Relaxed structures from a DFT study of interstitial H next to interstitial H in TiO2 (P42/mnm)

They can include metastable forms, forms that only their symmetry keeps from distorting, and reference structures, such as a clean host or a free molecule. Many lattices were held, and may come from another functional. Learned potentials proposed many of the starting structures, and made any amorphous part.

A supercell with the defect (2 H, 96 O and 48 Ti atoms, charge +1, net moment 1 μB), relaxed in HSE06:
146
Lattice="0 9.1924 8.8595 9.1924 0 -8.8595 0 9.1924 -8.8595" pbc="T T T"
O 7.774 7.786 -14.77
Ti 6.901 6.994 -13.291
O 5.498 8.299 -13.299
O 8.306 10.088 -13.292
Ti 6.92 11.419 -13.264
Ti 9.116 4.689 -11.897
Ti 4.539 9.118 -11.856
O 7.797 7.783 -11.815
O 6.02 10.594 -11.824
O 7.79 12.385 -11.82
O 3.772 10.112 -10.352
Ti 6.868 11.516 -10.35
O 8.305 5.479 -10.331
Ti 6.889 6.875 -10.329
O 5.515 8.282 -10.348
O 8.311 10.08 -10.342
O 5.489 12.885 -10.341
O 8.282 14.676 -10.346
O 7.76 3.212 -8.861
O 6.001 5.997 -8.858
O 7.788 7.783 -8.862
O 3.173 7.914 -8.931
Ti 4.726 9.161 -8.852
Ti 9.138 9.153 -8.868
O 1.541 10.407 -8.853
O 6.024 10.586 -8.863
O 7.789 12.383 -8.86
O 6.001 15.184 -8.861
Ti 9.177 4.717 -8.781
H 2.13 9.626 -8.796
O 8.3 0.916 -7.389
Ti 6.917 2.377 -7.409
O 5.48 3.706 -7.382
O 3.706 5.499 -7.389
O 8.294 5.497 -7.371
Ti 2.284 6.914 -7.387
Ti 6.823 6.862 -7.359
O 0.854 8.299 -7.384
O 5.495 8.288 -7.376
O 3.739 10.107 -7.391
O 8.306 10.082 -7.38
Ti 6.924 11.505 -7.365
O 5.493 12.89 -7.382
O 8.299 14.687 -7.389
Ti 2.311 11.639 -7.31
Ti 6.858 16.08 -7.341
O 5.996 1.402 -5.91
O 3.183 3.197 -5.905
O 7.793 3.202 -5.918
Ti 4.594 4.53 -5.89
O 6.005 6.012 -5.904
O 7.789 7.794 -5.91
Ti 0.105 9.216 -5.918
Ti 4.546 9.295 -5.926
O 1.425 10.601 -5.915
O 6.014 10.598 -5.898
O 3.202 12.398 -5.896
O 7.79 12.385 -5.904
Ti 4.676 13.766 -5.885
O 6.002 15.194 -5.907
Ti 9.157 4.598 -5.819
O 1.374 5.961 -5.831
O 3.228 7.835 -5.834
Ti 2.333 6.904 -4.51
O 3.713 0.89 -4.438
O 5.493 3.71 -4.437
O 3.717 5.494 -4.425
O 8.302 5.488 -4.434
Ti 6.888 6.991 -4.443
O 0.894 8.298 -4.432
O 5.507 8.307 -4.411
O 3.71 10.11 -4.415
O 8.316 10.095 -4.423
Ti 6.976 11.443 -4.411
Ti 2.31 11.493 -4.357
O 0.893 12.883 -4.433
O 5.486 12.91 -4.423
O 3.707 14.687 -4.432
O 8.277 14.686 -4.432
Ti 2.267 16.036 -4.417
O 3.207 3.216 -2.981
Ti 4.649 4.65 -2.977
O 6.01 6.004 -2.958
Ti 4.588 9.145 -2.956
O 1.414 10.589 -2.957
Ti 4.608 13.847 -2.97
O 1.397 15.181 -2.975
O 6 15.198 -2.95
O 3.196 16.996 -2.974
O 1.392 5.945 -2.905
O 3.19 7.789 -2.936
O 7.784 7.795 -2.942
Ti 0.006 9.192 -2.938
O 5.998 10.59 -2.949
O 3.18 12.392 -2.948
O 7.776 12.395 -2.94
Ti 0.019 13.778 -2.928
Ti 2.562 2.317 -1.541
H 0.176 2.726 -1.471
O 3.718 5.495 -1.48
Ti 2.28 6.871 -1.512
Ti 6.926 6.862 -1.52
O 0.891 8.289 -1.479
O 5.487 8.287 -1.476
O 3.702 10.088 -1.473
O 8.355 10.159 -1.469
Ti 2.339 11.449 -1.452
Ti 6.75 11.528 -1.48
O 0.881 12.878 -1.487
O 5.461 12.901 -1.477
O 3.703 14.708 -1.468
O 0.857 17.477 -1.482
O 0.804 3.476 -1.441
Ti 2.267 16.113 -1.396
O 1.369 15.156 -0.068
O 3.179 3.207 -0.01
Ti 4.625 4.664 0.004
O 1.396 5.95 -0.025
O 3.189 7.784 0.003
O 7.757 7.786 -0.009
Ti 4.615 9.133 -0.01
Ti 8.987 9.173 0.006
O 1.414 10.597 0.003
O 5.995 10.588 -0.001
O 3.183 12.391 0.001
Ti 0.012 13.764 -0.017
Ti 4.519 13.832 0.018
O 0.894 3.673 1.457
O 3.709 5.487 1.469
Ti 2.375 6.914 1.519
O 0.888 8.289 1.476
O 5.491 8.29 1.469
O 3.699 10.093 1.472
Ti 2.296 11.447 1.453
O 0.894 12.893 1.474
O 1.406 5.988 2.948
O 3.193 7.782 2.938
Ti 0.014 9.149 2.927
Ti 4.601 9.293 2.945
O 1.404 10.594 2.949
Ti 0.02 13.815 2.884
O 0.895 8.297 4.428
Ti 2.206 11.527 4.394
O 0.87 12.872 4.443
Ti 0.096 9.215 5.924
O 1.458 10.58 5.91
